Relaxed surfaces of Ti2GeC (P63/mmc)

Miller indices refer to the conventional cell with roughly a = 3.1 Å, c = 12.9 Å. A slab's termination, or an adsorbate's site, needn't be the most stable one. Unless it was free, the lattice is the bulk crystal's, which may come from another functional.

A (10-10) slab with H added as an adsorbate (16 C, 16 Ge, 1 H and 32 Ti atoms), relaxed in r2SCAN with the first 32 atoms held:
65
Lattice="6.1684 0 0 0 12.9123 0 0 0 26.2742" pbc="T T F"
Ge 1.542 3.228 6.184
Ge 4.626 3.228 6.184
Ti 0 1.228 7.143
Ti 3.084 1.228 7.143
Ti 0 5.228 7.143
Ti 3.084 5.228 7.143
C 1.542 0.013 7.833
C 4.626 0.013 7.833
C 1.542 6.443 7.833
C 4.626 6.443 7.833
Ge 0 3.228 8.844
Ge 3.084 3.228 8.844
Ti 0 7.565 8.758
Ti 3.084 7.565 8.758
Ti 0 11.803 8.758
Ti 3.084 11.803 8.758
Ge 1.542 9.684 9.487
Ge 4.626 9.684 9.487
Ti 1.542 1.139 9.713
Ti 4.626 1.139 9.713
Ti 1.542 5.317 9.713
Ti 4.626 5.317 9.713
C 0 6.473 10.555
C 3.084 6.473 10.555
C 0 12.895 10.555
C 3.084 12.895 10.555
Ge 1.542 3.228 11.443
Ge 4.626 3.228 11.443
Ti 1.542 7.616 11.432
Ti 4.626 7.616 11.432
Ti 1.542 11.753 11.432
Ti 4.626 11.753 11.432
Ti 0 1.16 12.339
Ti 3.084 1.162 12.341
Ti 0 5.294 12.342
Ti 3.084 5.296 12.336
Ge 3.084 9.686 12.315
Ge 0 9.677 12.355
C 1.542 0.019 13.219
C 4.626 0.019 13.219
C 1.544 6.442 13.22
C 4.624 6.442 13.22
Ti 0 7.569 14.088
Ti 3.084 7.609 14.058
Ti 0 11.779 14.063
Ti 3.084 11.775 14.06
Ge 0 3.232 14.264
Ge 3.084 3.231 14.283
Ge 1.542 9.69 14.934
Ge 4.626 9.69 14.934
Ti 1.542 1.113 15.014
Ti 4.626 1.113 15.014
Ti 1.579 5.344 15
Ti 4.589 5.344 15
C 3.084 6.488 15.935
C 0 12.909 15.943
C 3.084 12.908 15.94
C 0 6.457 16.025
H 0 5.353 16.365
Ti 1.567 7.717 16.639
Ti 4.601 7.717 16.639
Ti 1.542 11.691 16.63
Ti 4.626 11.691 16.63
Ge 0 9.699 17.592
Ge 3.084 9.712 17.606

A (10-10) slab with H added as an adsorbate (16 C, 16 Ge, 1 H and 32 Ti atoms), relaxed in r2SCAN with the first 32 atoms held:
65
Lattice="6.1684 0 0 0 12.9123 0 0 0 26.2742" pbc="T T F"
Ge 1.542 3.228 6.184
Ge 4.626 3.228 6.184
Ti 0 1.228 7.143
Ti 3.084 1.228 7.143
Ti 0 5.228 7.143
Ti 3.084 5.228 7.143
C 1.542 0.013 7.833
C 4.626 0.013 7.833
C 1.542 6.443 7.833
C 4.626 6.443 7.833
Ge 0 3.228 8.844
Ge 3.084 3.228 8.844
Ti 0 7.565 8.758
Ti 3.084 7.565 8.758
Ti 0 11.803 8.758
Ti 3.084 11.803 8.758
Ge 1.542 9.684 9.487
Ge 4.626 9.684 9.487
Ti 1.542 1.139 9.713
Ti 4.626 1.139 9.713
Ti 1.542 5.317 9.713
Ti 4.626 5.317 9.713
C 0 6.473 10.555
C 3.084 6.473 10.555
C 0 12.895 10.555
C 3.084 12.895 10.555
Ge 1.542 3.228 11.443
Ge 4.626 3.228 11.443
Ti 1.542 7.616 11.432
Ti 4.626 7.616 11.432
Ti 1.542 11.753 11.432
Ti 4.626 11.753 11.432
Ti 0 1.157 12.343
Ti 3.084 1.157 12.346
Ti 0 5.298 12.341
Ti 3.084 5.296 12.342
Ge 0 9.689 12.345
Ge 3.084 9.682 12.308
C 1.539 0.011 13.221
C 4.629 0.011 13.221
C 1.542 6.439 13.218
C 4.627 6.439 13.218
Ti 0 7.594 14.063
Ti 3.084 7.595 14.059
Ti 0 11.771 14.081
Ti 3.084 11.761 14.057
Ge 0 3.227 14.264
Ge 3.084 3.233 14.282
Ge 1.548 9.673 14.926
Ge 4.621 9.673 14.926
Ti 1.569 1.119 15.005
Ti 4.6 1.119 15.005
Ti 1.541 5.346 15.014
Ti 4.627 5.346 15.014
C 0 6.46 15.944
C 3.084 6.46 15.942
C 3.084 12.889 15.927
C 0 0.052 15.969
Ti 1.543 7.678 16.63
Ti 4.625 7.678 16.63
Ti 1.578 11.641 16.618
Ti 4.59 11.641 16.618
H 0 0.002 17.117
Ge 0 9.67 17.578
Ge 3.084 9.662 17.599

A (10-10) slab with H added as an adsorbate (16 C, 16 Ge, 1 H and 32 Ti atoms), relaxed in r2SCAN with the first 32 atoms held:
65
Lattice="6.1684 0 0 0 12.9123 0 0 0 26.2742" pbc="T T F"
Ge 1.542 3.228 6.184
Ge 4.626 3.228 6.184
Ti 0 1.228 7.143
Ti 3.084 1.228 7.143
Ti 0 5.228 7.143
Ti 3.084 5.228 7.143
C 1.542 0.013 7.833
C 4.626 0.013 7.833
C 1.542 6.443 7.833
C 4.626 6.443 7.833
Ge 0 3.228 8.844
Ge 3.084 3.228 8.844
Ti 0 7.565 8.758
Ti 3.084 7.565 8.758
Ti 0 11.803 8.758
Ti 3.084 11.803 8.758
Ge 1.542 9.684 9.487
Ge 4.626 9.684 9.487
Ti 1.542 1.139 9.713
Ti 4.626 1.139 9.713
Ti 1.542 5.317 9.713
Ti 4.626 5.317 9.713
C 0 6.473 10.555
C 3.084 6.473 10.555
C 0 12.895 10.555
C 3.084 12.895 10.555
Ge 1.542 3.228 11.443
Ge 4.626 3.228 11.443
Ti 1.542 7.616 11.432
Ti 4.626 7.616 11.432
Ti 1.542 11.753 11.432
Ti 4.626 11.753 11.432
Ti 0 1.147 12.343
Ti 3.084 1.146 12.34
Ti 0 5.306 12.339
Ti 3.084 5.311 12.338
Ge 0 9.682 12.309
Ge 3.084 9.679 12.325
C 1.542 -0.001 13.221
C 4.626 -0.001 13.221
C 1.546 6.455 13.229
C 4.623 6.455 13.229
Ti 0 7.609 14.067
Ti 3.084 7.594 14.117
Ti 0 11.753 14.071
Ti 3.084 11.756 14.074
Ge 3.084 3.219 14.235
Ge 0 3.229 14.259
Ti 1.54 1.124 14.995
Ti 4.629 1.124 14.995
Ti 1.553 5.33 14.997
Ti 4.615 5.33 14.997
Ge 1.536 9.658 15.023
Ge 4.632 9.658 15.023
C 0 6.406 15.841
C 0 0.018 15.938
C 3.084 0.026 15.934
C 3.084 6.443 15.97
Ti 1.555 11.742 16.637
Ti 4.613 11.742 16.637
Ti 1.45 7.564 16.778
Ti 4.718 7.564 16.778
Ge 0 9.764 17.478
Ge 3.084 9.658 17.577
H 0 7.235 18.008

A (10-10) slab with OH added as an adsorbate (16 C, 16 Ge, 1 H, 1 O and 32 Ti atoms), relaxed in r2SCAN with the first 32 atoms held:
66
Lattice="6.1684 0 0 0 12.9123 0 0 0 26.2742" pbc="T T F"
Ge 1.542 3.228 6.184
Ge 4.626 3.228 6.184
Ti 0 1.228 7.143
Ti 3.084 1.228 7.143
Ti 0 5.228 7.143
Ti 3.084 5.228 7.143
C 1.542 0.013 7.833
C 4.626 0.013 7.833
C 1.542 6.443 7.833
C 4.626 6.443 7.833
Ge 0 3.228 8.844
Ge 3.084 3.228 8.844
Ti 0 7.565 8.758
Ti 3.084 7.565 8.758
Ti 0 11.803 8.758
Ti 3.084 11.803 8.758
Ge 1.542 9.684 9.487
Ge 4.626 9.684 9.487
Ti 1.542 1.139 9.713
Ti 4.626 1.139 9.713
Ti 1.542 5.317 9.713
Ti 4.626 5.317 9.713
C 0 6.473 10.555
C 3.084 6.473 10.555
C 0 12.895 10.555
C 3.084 12.895 10.555
Ge 1.542 3.228 11.443
Ge 4.626 3.228 11.443
Ti 1.542 7.616 11.432
Ti 4.626 7.616 11.432
Ti 1.542 11.753 11.432
Ti 4.626 11.753 11.432
Ti 3.087 1.15 12.344
Ti 6.166 1.15 12.344
Ti 3.086 5.307 12.345
Ti 6.166 5.307 12.345
Ge 0.008 9.684 12.328
Ge 3.076 9.683 12.331
C 1.542 0.006 13.221
C 4.626 0.002 13.227
C 1.542 6.454 13.231
C 4.626 6.455 13.233
Ti 0.012 7.606 14.088
Ti 3.071 7.605 14.091
Ti 0.005 11.757 14.068
Ti 3.08 11.757 14.068
Ge 3.095 3.222 14.277
Ge 6.158 3.221 14.276
Ge 4.627 9.665 14.896
Ti 1.542 1.118 14.995
Ti 4.627 1.098 15.024
Ti 1.541 5.33 14.987
Ti 4.627 5.345 15.019
Ge 1.541 9.644 15.107
C 3.105 6.451 15.932
C 6.149 6.453 15.926
C 3.098 12.9 15.94
C 6.155 12.9 15.94
Ti 4.631 7.699 16.624
Ti 4.628 11.622 16.611
Ti 1.542 11.769 16.666
Ti 1.551 7.332 17.042
Ge 2.909 9.672 17.55
Ge 0.18 9.669 17.556
O 1.565 6.483 18.639
H 1.849 5.663 19.039

A (10-10) slab with OH added as an adsorbate (16 C, 16 Ge, 1 H, 1 O and 32 Ti atoms), relaxed in r2SCAN with the first 32 atoms held:
66
Lattice="6.1684 0 0 0 12.9123 0 0 0 26.2742" pbc="T T F"
Ge 1.542 3.228 6.184
Ge 4.626 3.228 6.184
Ti 0 1.228 7.143
Ti 3.084 1.228 7.143
Ti 0 5.228 7.143
Ti 3.084 5.228 7.143
C 1.542 0.013 7.833
C 4.626 0.013 7.833
C 1.542 6.443 7.833
C 4.626 6.443 7.833
Ge 0 3.228 8.844
Ge 3.084 3.228 8.844
Ti 0 7.565 8.758
Ti 3.084 7.565 8.758
Ti 0 11.803 8.758
Ti 3.084 11.803 8.758
Ge 1.542 9.684 9.487
Ge 4.626 9.684 9.487
Ti 1.542 1.139 9.713
Ti 4.626 1.139 9.713
Ti 1.542 5.317 9.713
Ti 4.626 5.317 9.713
C 0 6.473 10.555
C 3.084 6.473 10.555
C 0 12.895 10.555
C 3.084 12.895 10.555
Ge 1.542 3.228 11.443
Ge 4.626 3.228 11.443
Ti 1.542 7.616 11.432
Ti 4.626 7.616 11.432
Ti 1.542 11.753 11.432
Ti 4.626 11.753 11.432
Ti 0 1.142 12.339
Ti 3.084 1.143 12.343
Ti 0 5.312 12.334
Ti 3.084 5.308 12.335
Ge 0 9.676 12.326
Ge 3.084 9.682 12.306
C 1.539 6.46 13.232
C 4.63 6.46 13.232
C 1.544 12.906 13.221
C 4.625 12.906 13.221
Ti 0 7.587 14.136
Ti 3.085 7.615 14.076
Ti 3.085 11.741 14.076
Ti 0.001 11.752 14.075
Ge 0.001 3.215 14.22
Ge 3.084 3.225 14.248
Ti 1.546 1.129 14.988
Ti 4.623 1.129 14.988
Ti 1.527 5.316 14.983
Ti 4.642 5.316 14.983
Ge 1.527 9.641 15.039
Ge 4.644 9.641 15.04
C 3.085 6.396 15.795
C 0 0.035 15.93
C 3.084 0.022 15.931
C 0 6.417 15.985
Ti 1.526 11.754 16.629
Ti 4.643 11.755 16.63
Ti 1.666 7.476 16.859
Ti 4.504 7.475 16.858
Ge 3.084 9.771 17.42
Ge 6.165 9.633 17.553
O 3.085 6.891 18.288
H 3.085 7.397 19.108

A (10-10) slab (16 C, 16 Ge and 32 Ti atoms), relaxed in r2SCAN with the first 32 atoms held:
64
Lattice="6.1684 0 0 0 12.9123 0 0 0 26.2742" pbc="T T F"
Ge 1.542 3.228 6.184
Ge 4.626 3.228 6.184
Ti 0 1.228 7.143
Ti 3.084 1.228 7.143
Ti 0 5.228 7.143
Ti 3.084 5.228 7.143
C 1.542 0.013 7.833
C 4.626 0.013 7.833
C 1.542 6.443 7.833
C 4.626 6.443 7.833
Ge 0 3.228 8.844
Ge 3.084 3.228 8.844
Ti 0 7.565 8.758
Ti 3.084 7.565 8.758
Ti 0 11.803 8.758
Ti 3.084 11.803 8.758
Ge 1.542 9.684 9.487
Ge 4.626 9.684 9.487
Ti 1.542 1.139 9.713
Ti 4.626 1.139 9.713
Ti 1.542 5.317 9.713
Ti 4.626 5.317 9.713
C 0 6.473 10.555
C 3.084 6.473 10.555
C 0 12.895 10.555
C 3.084 12.895 10.555
Ge 1.542 3.228 11.443
Ge 4.626 3.228 11.443
Ti 1.542 7.616 11.432
Ti 4.626 7.616 11.432
Ti 1.542 11.753 11.432
Ti 4.626 11.753 11.432
Ti 0 1.156 12.345
Ti 3.084 1.156 12.345
Ti 0 5.301 12.345
Ti 3.084 5.301 12.345
Ge -0.001 9.685 12.333
Ge 3.085 9.685 12.333
C 1.542 0.013 13.221
C 4.626 0.014 13.221
C 1.542 6.444 13.222
C 4.626 6.443 13.222
Ti 0 7.599 14.066
Ti 3.084 7.599 14.066
Ti 0 11.771 14.065
Ti 3.084 11.771 14.065
Ge 0.001 3.229 14.282
Ge 3.083 3.229 14.282
Ge 1.542 9.685 14.947
Ti 1.542 1.109 15.016
Ti 4.626 1.11 15.015
Ti 1.542 5.349 15.017
Ti 4.626 5.349 15.016
Ge 4.626 9.685 14.951
C 0 6.467 15.946
C 3.084 6.467 15.946
C 0 12.905 15.945
C 3.084 12.905 15.945
Ti 1.542 7.683 16.636
Ti 4.626 7.68 16.637
Ti 1.542 11.689 16.635
Ti 4.626 11.692 16.636
Ge 3.086 9.686 17.594
Ge 6.166 9.686 17.594
